Relaxed structures from a DFT study of these cases:
- As in place of one Rh atom in the top plane of the Rh(100) surface
- As in place of one Rh atom 1.8 Å below the Rh(100) surface
- As in place of one Rh atom 3.7 Å below the Rh(100) surface

They can include metastable forms, forms that only their symmetry keeps from distorting, and reference structures, such as a clean host or a free molecule. Many lattices were held, and may come from another functional. Learned potentials proposed many of the starting structures, and made any amorphous part.

A slab (1 As and 47 Rh atoms), relaxed in rev-vdW-DF2 with the first 16 atoms held:
48
Lattice="7.6136 0 0 0 7.6136 0 0 0 23" pbc="T T F"
Rh 1.903 0 5.5
Rh 5.71 0 5.5
Rh 0 1.903 5.5
Rh 3.807 1.903 5.5
Rh 1.903 3.807 5.5
Rh 5.71 3.807 5.5
Rh 0 5.71 5.5
Rh 3.807 5.71 5.5
Rh 0 0 7.403
Rh 3.807 0 7.403
Rh 1.903 1.903 7.403
Rh 5.71 1.903 7.403
Rh 0 3.807 7.403
Rh 3.807 3.807 7.403
Rh 1.903 5.71 7.403
Rh 5.71 5.71 7.403
Rh 1.903 0.004 9.299
Rh 5.71 0.006 9.296
Rh 3.813 1.903 9.296
Rh 7.607 1.903 9.296
Rh 1.903 3.803 9.299
Rh 5.71 3.801 9.296
Rh 3.811 5.71 9.299
Rh 7.61 5.71 9.299
Rh 0.001 -0.001 11.216
Rh 1.903 1.903 11.197
Rh 5.71 1.904 11.233
Rh 0.001 3.808 11.216
Rh 3.806 3.808 11.216
Rh 1.903 5.71 11.223
Rh 5.71 5.71 11.197
Rh 3.806 7.613 11.216
Rh 1.903 0.002 13.119
Rh 0.007 1.904 13.116
Rh 3.8 1.903 13.115
Rh 1.903 3.805 13.119
Rh 5.71 3.814 13.116
Rh 3.809 5.71 13.119
Rh 7.611 5.71 13.119
Rh 5.71 7.607 13.116
Rh 3.818 0.011 14.96
Rh 7.602 0.012 14.96
Rh 1.904 1.903 14.951
Rh 5.71 1.903 14.952
Rh 3.818 3.795 14.961
Rh 7.602 3.795 14.961
As 1.903 5.711 14.992
Rh 5.71 5.71 14.951

A slab (1 As and 47 Rh atoms), relaxed in rev-vdW-DF2 with the first 16 atoms held:
48
Lattice="7.6136 0 0 0 7.6136 0 0 0 23" pbc="T T F"
Rh 1.903 0 5.5
Rh 5.71 0 5.5
Rh 0 1.903 5.5
Rh 3.807 1.903 5.5
Rh 1.903 3.807 5.5
Rh 5.71 3.807 5.5
Rh 0 5.71 5.5
Rh 3.807 5.71 5.5
Rh 0 0 7.403
Rh 3.807 0 7.403
Rh 1.903 1.903 7.403
Rh 5.71 1.903 7.403
Rh 0 3.807 7.403
Rh 3.807 3.807 7.403
Rh 1.903 5.71 7.403
Rh 5.71 5.71 7.403
Rh 1.903 0.004 9.301
Rh 5.71 0.004 9.291
Rh 3.81 1.905 9.294
Rh 7.61 1.905 9.294
Rh 1.903 3.802 9.301
Rh 5.71 3.804 9.293
Rh 3.816 5.707 9.299
Rh 7.605 5.707 9.299
Rh 0.018 0.001 11.214
Rh 3.789 0.001 11.214
Rh 1.904 1.903 11.216
Rh 5.71 1.897 11.214
Rh 0.002 3.806 11.214
Rh 3.805 3.806 11.214
Rh 1.904 5.716 11.225
Rh 5.71 5.712 11.202
Rh 0.011 1.898 13.102
Rh 3.796 1.898 13.102
Rh 1.904 3.844 13.115
Rh 5.71 3.809 13.099
Rh 0.023 5.703 13.127
Rh 3.785 5.703 13.127
Rh 1.904 7.575 13.143
Rh 5.71 7.607 13.06
Rh 5.71 1.909 14.925
Rh 3.822 3.791 14.916
Rh 7.598 3.79 14.916
Rh 5.711 5.698 14.908
Rh 1.904 1.931 14.976
Rh 3.878 7.601 14.974
Rh 7.543 7.601 14.974
As 1.904 7.45 16.237

A slab (1 As and 47 Rh atoms), relaxed in rev-vdW-DF2 with the first 16 atoms held:
48
Lattice="7.6136 0 0 0 7.6136 0 0 0 23" pbc="T T F"
Rh 1.903 0 5.5
Rh 5.71 0 5.5
Rh 0 1.903 5.5
Rh 3.807 1.903 5.5
Rh 1.903 3.807 5.5
Rh 5.71 3.807 5.5
Rh 0 5.71 5.5
Rh 3.807 5.71 5.5
Rh 0 0 7.403
Rh 3.807 0 7.403
Rh 1.903 1.903 7.403
Rh 5.71 1.903 7.403
Rh 0 3.807 7.403
Rh 3.807 3.807 7.403
Rh 1.903 5.71 7.403
Rh 5.71 5.71 7.403
Rh 1.904 -0.001 9.295
Rh 5.71 -0.001 9.295
Rh 0 1.903 9.298
Rh 3.807 1.903 9.288
Rh 1.904 3.808 9.295
Rh 5.71 3.808 9.295
Rh 0 5.71 9.288
Rh 3.807 5.71 9.294
Rh 1.905 1.903 11.214
Rh 5.709 1.904 11.214
Rh 0 3.808 11.214
Rh 3.807 3.812 11.21
Rh 1.908 5.71 11.21
Rh 5.706 5.71 11.211
Rh 0 7.613 11.215
Rh 3.807 7.609 11.211
Rh 3.806 1.903 13.115
Rh 1.917 3.82 13.115
Rh 5.696 3.821 13.115
Rh 0 5.71 13.115
Rh 3.807 5.71 13.129
Rh 1.918 7.599 13.115
Rh 5.697 7.6 13.115
As 7.612 1.902 13.206
Rh 1.905 1.903 14.946
Rh 5.707 1.904 14.947
Rh 0 3.808 14.946
Rh 0 7.612 14.946
Rh 3.807 0 14.961
Rh 3.806 3.807 14.96
Rh 1.903 5.71 14.961
Rh 5.71 5.71 14.961

A slab (1 As and 47 Rh atoms), relaxed in rev-vdW-DF2 with the first 16 atoms held:
48
Lattice="7.6136 0 0 0 7.6136 0 0 0 23" pbc="T T F"
Rh 1.903 0 5.5
Rh 5.71 0 5.5
Rh 0 1.903 5.5
Rh 3.807 1.903 5.5
Rh 1.903 3.807 5.5
Rh 5.71 3.807 5.5
Rh 0 5.71 5.5
Rh 3.807 5.71 5.5
Rh 0 0 7.403
Rh 3.807 0 7.403
Rh 1.903 1.903 7.403
Rh 5.71 1.903 7.403
Rh 0 3.807 7.403
Rh 3.807 3.807 7.403
Rh 1.903 5.71 7.403
Rh 5.71 5.71 7.403
Rh 1.903 0 9.294
Rh 5.711 0 9.294
Rh 0 1.898 9.297
Rh 3.807 1.904 9.295
Rh 1.909 3.807 9.297
Rh 5.704 3.807 9.297
Rh 0 5.716 9.297
Rh 3.807 5.71 9.294
Rh 0 0 11.223
Rh 3.807 0 11.231
Rh 1.921 1.886 11.221
Rh 5.693 1.886 11.221
As 0 3.807 11.214
Rh 3.807 3.807 11.223
Rh 1.921 5.728 11.221
Rh 5.693 5.728 11.221
Rh 1.902 0 13.142
Rh 5.711 0 13.142
Rh 0 1.91 13.14
Rh 3.807 1.905 13.142
Rh 1.897 3.807 13.141
Rh 5.716 3.807 13.14
Rh 0 5.704 13.14
Rh 3.807 5.709 13.142
Rh 0 0 14.97
Rh 3.807 0 14.961
Rh 1.907 1.9 14.97
Rh 5.707 1.9 14.97
Rh 0 3.807 14.965
Rh 3.807 3.807 14.97
Rh 1.907 5.714 14.97
Rh 5.707 5.714 14.97
